Relaxed crystal structures

NiInO3 (P4/mbm), relaxed in r2SCAN+U:
{"group": "P4/mbm", "cell": {"a": 5.229, "c": 3.714}, "sites": [["Ni", "2a", 0, 0, 0], ["In", "2c", 0, 0.5, 0.5], ["O", "2b", 0, 0, 0.5], ["O", "4g", 0.1705, 0.6705, 0]]}

NiInO3 (P21/c), relaxed in r2SCAN+U:
{"group": "P2_1/n", "cell": {"a": 5.106, "b": 5.322, "c": 7.472, "beta": 90.12}, "sites": [["In", "4e", 0.9773, 0.0643, 0.2521], ["Ni", "2b", 0.5, 0, 0], ["Ni", "2c", 0.5, 0, 0.5], ["O", "4e", 0.1226, 0.4464, 0.2388], ["O", "4e", 0.7045, 0.3081, 0.0619], ["O", "4e", 0.186, 0.2074, 0.9312]]}

NiInO3 (R3), relaxed in r2SCAN+U:
{"group": "R3", "cell": {"a": 5.211, "c": 13.832}, "sites": [["In", "3a", 0, 0, 0.36], ["In", "3a", 0, 0, 0.631], ["Ni", "3a", 0, 0, 0.151], ["Ni", "3a", 0, 0, 0.8406], ["O", "9b", 0.3319, 0.0437, 0.2448], ["O", "9b", 0.7117, 0.9919, 0.7558]]}

NiInO3 (Cc), relaxed in r2SCAN+U:
{"group": "Cc", "cell": {"a": 10.341, "b": 5.724, "c": 11.319, "beta": 90.13}, "sites": [["Ni", "4a", 0, 0.1618, 0], ["Ni", "4a", 0.1636, 0.3295, 0.4999], ["Ni", "4a", 0.3343, 0.1704, 0.999], ["In", "4a", 0.1667, 0.0004, 0.7634], ["In", "4a", 0.3318, 0.4975, 0.7266], ["In", "4a", 0.4992, 0.0013, 0.265], ["O", "4a", 0.0118, 0.1744, 0.1623], ["O", "4a", 0.1512, 0.3229, 0.6637], ["O", "4a", 0.1689, 0.0206, 0.9836], ["O", "4a", 0.1765, 0.3462, 0.3364], ["O", "4a", 0.3298, 0.4778, 0.5239], ["O", "4a", 0.3344, 0.1436, 0.1628], ["O", "4a", 0.3338, 0.1873, 0.835], ["O", "4a", 0.4877, 0.3547, 0.3374], ["O", "4a", 0.4994, 0.0009, 0.9811]]}

NiInO3 (Pnma), relaxed in r2SCAN+U:
{"group": "Pbnm", "cell": {"a": 5.09, "b": 5.315, "c": 7.514}, "sites": [["In", "4c", 0.9771, 0.0649, 0.25], ["Ni", "4b", 0.5, 0, 0], ["O", "4c", 0.1222, 0.4488, 0.25], ["O", "8d", 0.6977, 0.301, 0.0655]]}

NiInO3 (Ibca), relaxed in r2SCAN+U:
{"group": "Ibca", "cell": {"a": 9.773, "b": 9.512, "c": 9.758}, "sites": [["Ni", "8b", 0.25, 0.25, 0.25], ["Ni", "8c", 0.4616, 0, 0.25], ["In", "8d", 0.25, 0.4691, 0], ["In", "8e", 0, 0.25, 0.4614], ["O", "16f", 0.3724, 0.1737, 0.3812], ["O", "16f", 0.3978, 0.4035, 0.1583], ["O", "16f", 0.1613, 0.3839, 0.3648]]}

CoInO3 (Pnma), no spin, relaxed in r2SCAN+U:
{"group": "Pnma", "cell": {"a": 5.265, "b": 7.337, "c": 5.07}, "sites": [["Co", "4a", 0, 0, 0], ["In", "4c", 0.0633, 0.25, 0.4794], ["O", "4c", 0.4516, 0.25, 0.6176], ["O", "8d", 0.1997, 0.5623, 0.6957]]}

NiInO3 (P21/c), relaxed in HSE06:
{"group": "P2_1/n", "cell": {"a": 5.089, "b": 5.296, "c": 7.487, "beta": 90.1}, "sites": [["In", "4e", 0.9765, 0.0626, 0.2528], ["Ni", "2b", 0.5, 0, 0], ["Ni", "2c", 0.5, 0, 0.5], ["O", "4e", 0.1241, 0.4442, 0.234], ["O", "4e", 0.709, 0.3093, 0.0622], ["O", "4e", 0.1836, 0.2117, 0.9287]]}

NiInO3 (R3), relaxed in HSE06:
{"group": "R3", "cell": {"a": 5.2, "c": 13.545}, "sites": [["In", "3a", 0, 0, 0.29], ["In", "3a", 0, 0, 0.7974], ["Ni", "3a", 0, 0, 0.0132], ["Ni", "3a", 0, 0, 0.5031], ["O", "9b", 0.0672, 0.3695, 0.083], ["O", "9b", 0.6703, 0.9492, 0.5765]]}

NiInO3 (P31c), relaxed in r2SCAN+U:
{"group": "P31c", "cell": {"a": 5.233, "c": 9.29}, "sites": [["Ni", "2b", "1/3", "2/3", 0], ["Ni", "2b", "1/3", "2/3", 0.2855], ["In", "2a", 0, 0, 0.3003], ["In", "2b", "1/3", "2/3", 0.5868], ["O", "6c", 0.04, 0.383, 0.4065], ["O", "6c", 0.0632, 0.695, 0.164]]}

CoInO3 (P31c), no spin, relaxed in r2SCAN+U:
{"group": "P31c", "cell": {"a": 5.163, "c": 9.152}, "sites": [["Co", "2b", "1/3", "2/3", 0], ["Co", "2b", "1/3", "2/3", 0.2752], ["In", "2a", 0, 0, 0.2917], ["In", "2b", "1/3", "2/3", 0.5742], ["O", "6c", 0.0144, 0.3754, 0.3976], ["O", "6c", 0.0727, 0.7028, 0.1438]]}

InAlO3 (P31c), no spin, relaxed in r2SCAN+U:
{"group": "P31c", "cell": {"a": 5.153, "c": 9.195}, "sites": [["Al", "2b", "1/3", "2/3", 0], ["Al", "2b", "1/3", "2/3", 0.2859], ["In", "2a", 0, 0, 0.2967], ["In", "2b", "1/3", "2/3", 0.5892], ["O", "6c", 0.0112, 0.3828, 0.4048], ["O", "6c", 0.0702, 0.6991, 0.1546]]}

InAlO3 (R3c), no spin, relaxed in r2SCAN+U:
{"group": "R3c", "cell": {"a": 5.141, "c": 13.333}, "sites": [["In", "6a", 0, 0, 0], ["Al", "6a", 0, 0, 0.2206], ["O", "18b", 0.0669, 0.3438, 0.2926]]}
